Relaxed structures: FeHf on amorphous SiO2

The learned potential PET-MAD made the oxide and the electrode by melting and quenching. DFT then relaxed the atoms toward forces of 0.1 eV/Å.

A periodic stack of oxide and electrode (Fe36Hf35O68Si34), relaxed in r2SCAN:
173
Lattice="10.5 0 0 0 10.5 0 0 0 24.6397" pbc="T T T"
Si 6.191 5.253 0.297
O 8.611 3.138 0.371
Si 3.37 6.361 0.415
O 5.021 10.148 0.616
O 2.528 4.981 0.66
O 4.906 6.084 0.729
O 7.554 10.44 0.728
Si 3.669 0.558 0.833
Si 10.312 7.543 0.786
O 8.687 7.637 0.833
O 0.167 5.964 0.904
O 2.445 10.049 1.109
O 0.506 3.31 1.319
Si 1.135 4.814 1.479
O 7.269 5.399 1.491
O 2.878 7.439 1.489
Si 9.485 2.829 1.696
O 0.555 8.441 1.925
Si 7.893 6.802 1.984
Si 2.147 8.763 2.028
O 9.299 1.26 2.143
O 3.725 1.641 2.058
Si 7.833 0.505 2.232
O 6.809 1.703 2.61
O 6.68 7.642 2.631
O 8.931 3.788 2.868
O 1.326 5.02 3.078
O 9.058 6.632 3.076
O 5.179 3.609 3.221
Si 3.956 2.499 3.421
O 7.6 9.906 3.415
O 2.772 9.118 3.465
Si 6.274 2.538 3.886
Si 6.801 8.566 3.958
O 2.586 2.996 4.114
Si 1.409 4.108 4.411
O 4.952 1.678 4.529
Si 8.93 3.825 4.488
O 5.267 8.71 4.484
Si 9.11 6.789 4.684
O 7.525 2.987 4.835
O 10.489 3.347 4.801
Si 3.643 8.824 4.794
O 0.124 7.198 5.047
O 7.838 7.816 5.038
O 8.722 5.274 5.168
O 2.898 7.532 5.525
O 1.7 5.109 5.667
O 3.444 10.028 5.861
Si 1.36 6.85 6.157
Hf 4.019 1.31 6.933
Hf 1.065 4.27 7.706
Hf 3.092 8.848 7.688
Hf 7.48 7.673 8.072
Hf 6.628 3.389 8.163
Hf 4.419 6.016 8.306
Hf 6.391 0.077 8.47
Fe 3.706 3.269 8.597
Hf 9.52 9.926 8.619
Fe 9.088 5.026 8.666
Hf 0.51 7.137 8.722
Fe 9.357 2.492 9.018
Fe 3.789 0.262 9.183
Fe 6.681 5.653 9.198
Fe 5.223 8.332 9.152
Hf 1.733 1.861 9.529
Fe 1.383 9.662 9.473
Fe 2.238 5.242 9.7
Fe 5.425 1.953 9.796
Fe 8.705 7.074 10.254
Fe 7.682 1.396 10.54
Fe 0.088 3.726 10.549
Hf 2.962 7.865 10.563
Fe 10.009 0.695 10.682
Fe 7.855 9.295 10.65
Hf 4.791 4.236 10.768
Hf 7.87 4.361 10.949
Fe 10.358 8.832 11.078
Hf 6.016 7.047 11.251
Hf 5.242 10.071 11.299
Fe 3.667 1.803 11.518
Fe 2.396 10.24 11.496
Fe 2.254 3.886 11.629
Hf 0.421 6.122 11.692
Fe 9.136 2.564 12.199
Fe 3.453 5.981 12.153
Hf 1.091 1.553 12.736
Hf 6.214 2.162 12.715
Hf 8.507 7.645 13.003
Hf 8.716 0.174 13.24
Fe 0.35 3.969 13.317
Fe 6.423 9.139 13.317
Hf 1.135 8.781 13.431
Fe 3.466 3.097 13.547
Hf 4.123 8.007 13.652
Hf 5.279 4.95 13.788
Hf 3.626 0.453 13.968
Hf 8.373 4.667 13.962
Hf 2.26 5.525 14.282
Fe 10.248 6.43 14.259
Fe 6.242 0.422 14.726
Fe 9.84 2.361 14.789
Fe 7.491 2.447 14.994
Fe 0.515 0.375 15.097
Fe 6.277 6.98 15.054
Fe 7.558 8.871 15.332
Fe 9.853 8.87 15.394
Hf 1.861 2.61 15.74
Fe 0.206 4.699 15.746
Fe 1.083 7.322 15.841
Hf 5.029 2.366 15.886
Fe 6.725 4.591 16.003
Fe 3.83 4.557 16.13
Fe 3.498 7.173 16.122
Hf 8.697 6.636 16.316
Hf 2.187 9.563 16.33
Hf 5.318 9.237 16.447
Hf 8.326 0.442 16.46
Hf 8.873 3.62 16.996
Hf 1.86 5.659 17.503
Hf 5.396 6.174 17.452
O 7.334 0.654 18.298
O 9.153 2.245 19.018
Si 6.188 8.916 19.152
O 1.543 2.086 19.259
O 5.879 7.209 19.371
Si 7.64 1.607 19.519
O 4.219 2.559 19.504
O 6.782 2.977 19.67
O 1.297 5.913 19.741
Si 0.036 2.244 19.872
O 5.112 5.011 20.091
Si 2.828 2.305 20.261
Si 5.362 3.417 20.278
O 7.559 8.866 20.273
O 5.405 9.791 20.445
O 10.452 3.697 20.631
Si 5.906 6.304 20.71
O 10.414 0.991 20.858
Si 1.206 4.658 20.905
O 7.52 0.883 20.982
O 2.496 3.721 21.033
Si 1.369 7.029 21.019
O 2.838 7.637 21.035
O 7.346 5.731 21.184
O 3.021 1.138 21.344
O 0.305 8.19 21.287
Si 6.817 9.913 21.291
O 5.176 3.142 21.875
O 5.201 7.173 21.89
O 1.132 5.776 22.076
Si 3.796 7.86 22.33
Si 10.372 0.715 22.438
O 7.577 3.078 22.634
Si 8.094 5.946 22.614
O 8.697 7.415 22.577
Si 9.916 8.425 22.644
Si 2.865 0.348 22.739
O 3.673 9.433 22.722
O 9.38 9.959 22.688
O 1.281 0.136 22.946
O 6.642 9.618 22.919
O 9.248 4.85 23.019
O 10.023 2.143 23.119
Si 6.078 2.864 23.175
Si 8.939 3.303 23.44
O 3.237 6.981 23.569
O 5.985 1.386 23.709
O 6.904 5.941 23.679
O 3.341 1.231 24.023
O 0.282 8.096 23.973
Si 6.326 10.447 24.3
O 5.725 3.787 24.456

A periodic stack of oxide and electrode (Fe36Hf35O68Si34), relaxed in r2SCAN:
173
Lattice="10.5 0 0 0 10.5 0 0 0 26.7801" pbc="T T T"
O 7.051 7.814 0.155
O 2.359 7.444 0.403
O 5.696 5.481 0.488
Si 3.535 8.496 0.748
Si 5.412 3.945 0.928
O 6.875 3.268 1.135
Si 6.142 6.899 1.144
O 9.497 4.147 1.203
O 8.096 10.047 1.167
Si 0.422 4.921 1.292
O 4.788 7.741 1.446
O 1.713 3.963 1.503
O 3.02 9.669 1.715
Si 8.287 3.365 1.943
O 8.846 1.877 2.203
O 4.386 3.914 2.192
O 2.804 1.749 2.296
Si 8.356 0.367 2.507
Si 2.87 3.354 2.461
O 0.351 6.011 2.501
O 7.029 6.565 2.469
Si 2.832 0.245 2.894
O 7.926 4.17 3.307
O 9.458 10.021 3.296
O 7.018 0.471 3.416
Si 7.6 5.698 3.727
O 1.478 10.422 3.689
O 4.065 0.14 3.934
O 2.542 3.829 3.958
Si 0.068 6.516 4.019
O 0.425 8.074 4.231
O 8.975 6.326 4.323
Si 0.185 9.667 4.262
O 5.136 8.022 4.521
O 6.409 5.662 4.839
Si 7.026 0.701 5.02
O 1.058 5.704 5.027
Si 2.421 4.839 5.191
O 3.756 5.793 5.287
Si 5.158 6.565 5.299
Si 4.211 0.763 5.42
O 5.669 1.499 5.44
O 8.401 1.451 5.404
O 6.912 9.705 5.733
O 2.909 1.574 5.766
O 10.337 10.208 5.756
Si 5.559 8.829 5.902
O 0.427 2.253 6.232
Si 9.744 1.138 6.299
O 4.408 9.905 6.415
O 2.434 3.962 6.555
O 5.52 7.388 6.741
Si 1.972 2.265 6.989
O 9.198 1.122 7.821
Hf 3.715 4.138 8.404
Hf 4.22 10.083 8.782
Fe 4.718 7.335 8.91
Fe 2.448 1.913 9.123
Hf 7.77 0.329 9.208
Fe 5.28 2.014 9.25
Hf 10.272 2.526 9.236
Hf 1.969 6.632 9.397
Hf 1.031 10.013 9.62
Hf 8.978 6.876 9.741
Fe 1.96 4.096 10.106
Hf 6.524 4.698 10.11
Fe 4.16 5.779 10.479
Fe 10.496 5.07 10.574
Fe 9.127 9.164 10.604
Fe 6.999 2.197 10.808
Fe 3.064 0.566 10.928
Hf 6.487 8.152 10.906
Fe 5.361 0.49 11.034
Fe 9.643 0.916 11.005
Fe 0.583 7.62 11.183
Hf 4.088 3.172 11.351
Hf 3.356 8.476 11.447
Hf 1.29 2.352 11.928
Fe 7.784 5.87 12.027
Fe 1.023 9.835 12.048
Hf 8.875 3.218 12.155
Hf 7.763 0.146 12.486
Hf 2.204 5.638 12.485
Fe 10.053 5.457 12.791
Fe 5.423 9.546 12.791
Hf 9.212 7.947 12.897
Hf 5.29 5.874 13.086
Hf 6.079 2.563 13.438
Fe 10.281 0.811 13.472
Hf 3.276 0.491 13.555
Fe 6.952 8.056 13.975
Fe 4.162 8.164 14.068
Hf 1.328 8.515 14.253
Hf 3.38 3.563 14.641
Fe 8.415 1.797 14.705
Hf 0.292 3.446 14.742
Hf 7.984 5.038 14.691
Fe 0.677 6.069 14.763
Fe 8.944 9.872 14.977
Hf 6.149 10.429 15.154
Fe 3.176 6.351 15.277
Fe 5.557 4.541 15.497
Fe 9.202 7.445 15.52
Hf 0.861 0.759 15.948
Fe 3.256 9.213 15.946
Fe 3.957 1.052 16.028
Fe 6.494 2.546 16.031
Hf 5.825 7.029 16.1
Fe 9.046 3.034 16.569
Fe 1.77 4.787 16.599
Fe 9.806 5.244 16.669
Fe 7.402 8.923 16.744
Fe 2.616 2.505 17.07
Hf 1.184 7.38 17.135
Fe 9.985 9.288 17.112
Hf 8.328 0.736 17.392
Fe 5.153 9.655 17.456
Hf 4.108 4.825 17.577
Fe 3.699 7.54 17.616
Hf 7.296 4.378 17.838
Hf 5.278 1.712 18.029
Hf 8.606 7.173 17.992
Hf 0.52 3.063 18.174
Hf 2.608 10.167 18.358
Hf 5.636 7.901 19.003
Si 0.002 8.943 19.226
O 8.078 5.545 19.496
O 9.903 7.321 19.796
O 2.646 0.353 20.28
O 0.027 4.832 20.424
Si 9.333 5.948 20.428
O 1.024 2.5 20.465
O 10.087 9.672 20.667
Si 1.966 1.352 21.279
Si 0.211 3.574 21.41
O 9.289 2.973 21.742
O 8.888 6.163 21.949
O 2.983 2.307 22.146
O 6.789 2.618 22.094
Si 10.108 10.197 22.164
O 0.911 0.669 22.339
O 8.717 0.521 22.439
Si 8.27 2.043 22.557
O 6.63 7.442 22.613
O 3.832 7.517 22.578
O 1.01 3.882 22.775
O 3.394 4.913 22.886
Si 2.56 3.54 23.118
Si 7.811 6.408 23.102
O 10.11 9.026 23.279
Si 5.249 7.812 23.381
Si 6.742 3.465 23.523
O 7.095 5.026 23.486
Si 3.472 6.316 23.678
O 5.346 9.321 23.919
O 8.041 2.61 24.098
O 5.34 3.286 24.228
O 8.642 7.046 24.326
O 4.875 6.646 24.504
Si 9.552 8.357 24.637
O 2.79 3.1 24.662
O 2.209 6.46 24.662
O 4.283 0.99 25.005
Si 4.243 2.582 25.163
Si 4.946 10.068 25.301
O 8.617 9.375 25.468
O 0.313 7.988 25.566
Si 1.398 6.887 26.006
O 3.909 9.138 26.095
O 6.268 10.269 26.187
O 4.572 3.074 26.644
O 0.62 5.628 26.636
Si 7.515 9.35 26.64

A periodic stack of oxide and electrode (Fe36Hf35O68Si34), relaxed in r2SCAN:
173
Lattice="10.5 0 0 0 10.5 0 0 0 26.2778" pbc="T T T"
O 5.295 8.9 0.127
Si 9.136 7.727 1.111
O 7.613 8.276 1.119
O 3.033 0.518 1.229
O 6.638 0.377 1.297
Si 5.746 1.722 1.293
Si 6.338 9.26 1.323
O 6.359 3.253 1.546
O 9.522 6.256 1.697
O 3.91 4.5 1.892
O 1.78 6.178 1.88
O 10.001 8.7 2.034
O 0.704 0.396 2.16
Si 2.197 0.874 2.562
O 4.713 1.978 2.595
Si 5.076 3.587 2.556
Si 3.21 5.803 2.581
Si 0.317 5.907 2.618
O 4.415 6.877 2.714
O 5.769 8.995 2.812
O 0.178 4.35 3.03
Si 10.196 9.966 2.975
O 1.88 2.388 3.092
O 8.762 0.206 3.238
O 2.91 0.038 3.73
Si 5.446 7.681 3.694
Si 0.698 3.115 3.938
O 5.35 4.234 4.01
O 0.265 6.827 3.957
O 2.752 5.481 4.084
O 6.897 6.984 4.095
O 9.896 2.248 4.391
O 0.319 9.696 4.434
Si 8.723 1.131 4.567
O 7.232 1.714 4.805
O 4.8 7.888 5.141
Si 3.278 0.21 5.293
O 1.389 3.667 5.31
O 4.92 0.428 5.362
Si 2.275 4.992 5.52
Si 10.415 6.748 5.529
Si 5.24 4.33 5.616
O 8.945 6.022 5.59
Si 7.395 6.568 5.599
O 9.005 0.208 5.899
Si 6.044 1.441 5.896
O 2.935 9.253 5.997
O 2.503 1.361 6.052
O 6.38 5.362 6.107
Si 10.476 9.839 6.072
O 5.398 2.877 6.242
O 3.778 4.871 6.249
O 1.241 6.034 6.223
O 10.348 8.16 6.326
Si 4.239 8.371 6.643
O 7.355 7.652 6.801
O 6.687 0.955 7.322
Hf 1.303 1.137 7.703
Hf 1.691 8.62 8.101
Hf 6.771 9.342 8.084
Hf 8.72 1.613 8.275
Hf 4.326 5.795 8.395
Hf 7.627 6.472 8.729
Fe 4.386 8.317 8.786
Fe 9.652 9.648 9.15
Fe 3.442 10.477 9.178
Hf 5.655 1.768 9.312
Fe 9.287 4.521 9.462
Hf 1.501 4.627 9.539
Fe 2.418 2.059 9.665
Fe 3.99 3.689 9.857
Fe 6.132 4.657 9.91
Fe 2.603 7.067 9.986
Fe 10.462 2.454 10.126
Hf 10.232 7.125 10.24
Fe 7.817 8.465 10.234
Fe 8.077 0.46 10.369
Fe 5.704 7.311 10.458
Fe 5.719 9.84 10.464
Hf 1.083 0.084 10.764
Hf 7.925 3.027 11.018
Fe 3.951 0.965 11.33
Hf 4.131 5.544 11.637
Fe 10.259 4.583 11.692
Fe 5.104 3.049 11.803
Hf 7.603 6.065 11.819
Hf 3.588 8.781 11.761
Fe 1.163 8.234 11.963
Fe 6.415 0.998 12.11
Hf 2.236 3.028 12.069
Fe 1.659 5.925 12.118
Hf 9.133 9.555 12.323
Hf 9.918 2.077 13.11
Hf 6.247 8.964 13.148
Fe 8.909 4.617 13.616
Fe 5.354 6.674 13.659
Hf 10.143 7.009 13.731
Hf 6.761 3.376 13.812
Hf 1.262 9.831 13.947
Hf 4.36 1.341 14.048
Fe 7.807 0.842 14.141
Hf 2.768 7.181 14.318
Fe 1.779 1.939 14.412
Fe 7.596 6.673 14.392
Hf 1.143 4.502 14.498
Hf 4.23 4.551 14.64
Fe 8.459 8.947 14.903
Fe 3.971 9.402 15.042
Fe 9.848 0.519 15.365
Fe 6.149 10.454 15.435
Fe 9.37 5.027 15.806
Fe 6.891 5.048 15.876
Fe 2.274 0.267 16.14
Fe 0.364 2.656 16.063
Hf 5.495 7.557 16.058
Fe 5.664 2.475 16.152
Fe 0.729 6.76 16.155
Hf 8.336 2.642 16.293
Fe 2.886 5.646 16.615
Hf 2.921 2.861 16.677
Fe 10.443 9.061 16.779
Hf 8.591 7.082 16.873
Hf 4.585 0.36 17.257
Hf 2.408 8.382 17.281
Hf 7.951 10.173 17.263
Hf 0.552 4.642 17.603
Hf 5.217 4.635 17.619
Hf 0.444 0.937 17.786
Si 0.033 8.838 18.951
O 7.554 9.973 19.225
O 1.632 8.4 19.627
O 0.152 0.009 19.713
O 6.85 7.495 19.842
O 9.421 8.247 20.075
Si 7.868 8.765 20.211
O 5.068 5.499 20.342
O 2.49 6.048 20.365
O 4.196 8.003 20.377
Si 5.525 7.076 20.653
Si 2.609 7.648 20.666
O 0.844 2.25 20.788
O 3.104 3.618 21.028
Si 0.342 0.735 21.126
Si 3.629 5.137 21.079
Si 1.707 3.224 21.762
O 7.532 9.154 21.766
O 9.568 0.667 22.169
O 0.856 4.546 22.218
O 5.898 7.209 22.231
O 1.305 10.412 22.181
O 2.355 7.798 22.276
O 3.781 5.638 22.624
Si 6.755 8.383 22.952
O 2.053 2.426 23.114
Si 0.057 10.412 23.277
Si 2.983 6.818 23.434
Si 0.591 5.114 23.739
O 9.852 6.159 23.743
O 10.155 8.921 23.693
O 5.752 9.326 23.812
O 7.815 7.743 23.987
O 1.842 6.013 24.255
Si 9.387 7.62 24.301
O 0.309 0.972 24.491
Si 1.226 2.332 24.505
O 3.833 7.68 24.504
O 0.423 3.756 24.656
Si 4.61 9.045 24.935
O 3.557 10.289 25.009
O 2.336 2.146 25.645
O 9.655 7.711 25.874
Si 3.436 1.037 26.045
O 4.902 1.722 26.184
